Relaxed structures: Im-3m Fe(111) on I222 Ag2BaSnS4(010)

4 cells of Fe(111) on 1 of Ag2BaSnS4(010), with [1-21] along [100]; the film is strained by +0.2% and −2.1% in the plane and +1.1% along its normal. The learned potential PET-MAD placed the film on the substrate, for up to three pairs of terminations. DFT then relaxed up to 6 Å on each side of the interface, with the rest of the substrate held and the rest of the film rigid, and the same atoms of each slab alone.

The interface (Ag14Ba7Fe56S28Sn7), relaxed in r2SCAN+rVV10:
112
Lattice="6.8451 0 0 0 8.0893 0 0 0 50.4" pbc="T T F"
S 4.74 2.489 7.267
S 2.104 5.597 7.265
Sn 3.424 4.047 8.52
Ag 6.712 2.587 8.674
Ag 0.138 5.498 8.678
Ba 3.425 8.087 8.797
S 1.956 2.684 9.929
S 4.891 5.408 9.928
S 5.436 1.387 10.925
S 1.408 6.705 10.926
Ba 0 4.046 12.249
Sn 6.844 0.002 12.295
Ag 3.396 1.523 12.276
Ag 3.451 6.562 12.273
S 1.39 1.379 13.682
S 5.455 6.71 13.682
S 4.813 2.666 14.475
S 2.032 5.423 14.475
Ba 3.423 0 15.866
Ag 0 2.521 15.866
Sn 3.423 4.045 15.866
Ag 0 5.568 15.866
S 2.032 2.666 17.257
S 4.813 5.423 17.257
S 5.455 1.379 18.05
S 1.39 6.71 18.05
Sn 0 0 19.441
Ag 3.423 1.523 19.441
Ba 0 4.045 19.441
Ag 3.423 6.566 19.441
S 1.39 1.379 20.832
S 5.455 6.71 20.832
S 4.813 2.666 21.625
S 2.032 5.423 21.625
Ba 3.423 0 23.016
Ag 0 2.521 23.016
Sn 3.423 4.045 23.016
Ag 0 5.568 23.016
S 2.032 2.666 24.407
S 4.813 5.423 24.407
S 5.455 1.379 25.2
S 1.39 6.71 25.2
Sn 0.012 0.008 26.59
Ag 3.409 1.81 26.575
Ba 6.833 4.04 26.609
Ag 3.402 6.263 26.608
S 1.311 1.503 27.946
S 5.526 6.598 27.922
S 4.72 2.892 28.863
S 1.936 5.324 28.876
Ba 3.439 0.009 29.55
Sn 3.755 4.575 30.44
Ag 6.645 2.972 30.468
Ag 0.089 5.834 30.532
S 2.273 1.836 31.747
S 5.723 0.155 31.752
Fe 4.681 2.236 32.236
Fe 1.274 4.183 32.34
Fe 4.74 6.076 32.321
Fe 1.252 7.937 32.353
Fe 3.606 0.106 33.116
Fe 0.164 2.054 33.078
Fe 3.566 4.135 33.116
Fe 0.112 6.092 33.225
Fe 5.866 4.081 33.873
Fe 2.453 6.15 33.856
Fe 5.867 0.072 34.038
Fe 2.45 2.101 34.009
Fe 1.319 0.055 34.8
Fe 4.735 2.112 34.786
Fe 1.313 4.114 34.785
Fe 4.729 6.135 34.795
Fe 3.602 0.073 35.62
Fe 0.174 2.096 35.611
Fe 3.607 4.123 35.614
Fe 0.186 6.132 35.646
Fe 5.893 0.075 36.467
Fe 2.468 2.1 36.46
Fe 5.888 4.112 36.452
Fe 2.476 6.137 36.45
Fe 1.34 0.072 37.289
Fe 4.758 2.097 37.288
Fe 1.336 4.118 37.284
Fe 4.762 6.141 37.292
Fe 3.634 0.075 38.101
Fe 0.211 2.097 38.101
Fe 3.634 4.12 38.101
Fe 0.211 6.142 38.101
Fe 5.915 0.075 38.934
Fe 2.493 2.097 38.934
Fe 5.915 4.12 38.934
Fe 2.493 6.142 38.934
Fe 1.352 0.075 39.767
Fe 4.774 2.097 39.767
Fe 1.352 4.12 39.767
Fe 4.774 6.142 39.767
Fe 3.634 0.075 40.6
Fe 0.211 2.097 40.6
Fe 3.634 4.12 40.6
Fe 0.211 6.142 40.6
Fe 5.915 0.075 41.433
Fe 2.493 2.097 41.433
Fe 5.915 4.12 41.433
Fe 2.493 6.142 41.433
Fe 1.352 0.075 42.266
Fe 4.774 2.097 42.266
Fe 1.352 4.12 42.266
Fe 4.774 6.142 42.266
Fe 3.634 0.075 43.099
Fe 0.211 2.097 43.099
Fe 3.634 4.12 43.099
Fe 0.211 6.142 43.099

The strained slab of Im-3m Fe(111) alone (Fe56), relaxed in r2SCAN+rVV10:
56
Lattice="6.8451 0 0 0 8.0893 0 0 0 24" pbc="T T F"
Fe 1.181 0.083 6.751
Fe 4.603 2.105 6.751
Fe 1.181 4.127 6.751
Fe 4.603 6.149 6.751
Fe 3.482 0.083 7.536
Fe 0.059 2.105 7.536
Fe 3.482 4.127 7.536
Fe 0.059 6.15 7.536
Fe 5.784 0.083 8.199
Fe 2.361 2.105 8.199
Fe 5.784 4.127 8.199
Fe 2.361 6.15 8.199
Fe 1.231 0.083 9.139
Fe 4.654 2.105 9.139
Fe 1.231 4.127 9.139
Fe 4.654 6.15 9.139
Fe 3.529 0.083 9.96
Fe 0.107 2.105 9.96
Fe 3.529 4.127 9.96
Fe 0.107 6.15 9.96
Fe 5.825 0.083 10.775
Fe 2.403 2.105 10.775
Fe 5.825 4.127 10.775
Fe 2.403 6.15 10.775
Fe 1.273 0.083 11.616
Fe 4.696 2.105 11.616
Fe 1.273 4.127 11.616
Fe 4.696 6.15 11.616
Fe 3.571 0.083 12.416
Fe 0.148 2.105 12.416
Fe 3.571 4.127 12.416
Fe 0.148 6.15 12.416
Fe 5.853 0.083 13.249
Fe 2.43 2.105 13.249
Fe 5.853 4.127 13.249
Fe 2.43 6.15 13.249
Fe 1.289 0.083 14.082
Fe 4.712 2.105 14.082
Fe 1.289 4.127 14.082
Fe 4.712 6.15 14.082
Fe 3.571 0.083 14.915
Fe 0.148 2.105 14.915
Fe 3.571 4.127 14.915
Fe 0.148 6.15 14.915
Fe 5.853 0.083 15.748
Fe 2.43 2.105 15.748
Fe 5.853 4.127 15.748
Fe 2.43 6.15 15.748
Fe 1.289 0.083 16.581
Fe 4.712 2.105 16.581
Fe 1.289 4.127 16.581
Fe 4.712 6.15 16.581
Fe 3.571 0.083 17.414
Fe 0.148 2.105 17.414
Fe 3.571 4.127 17.414
Fe 0.148 6.15 17.414
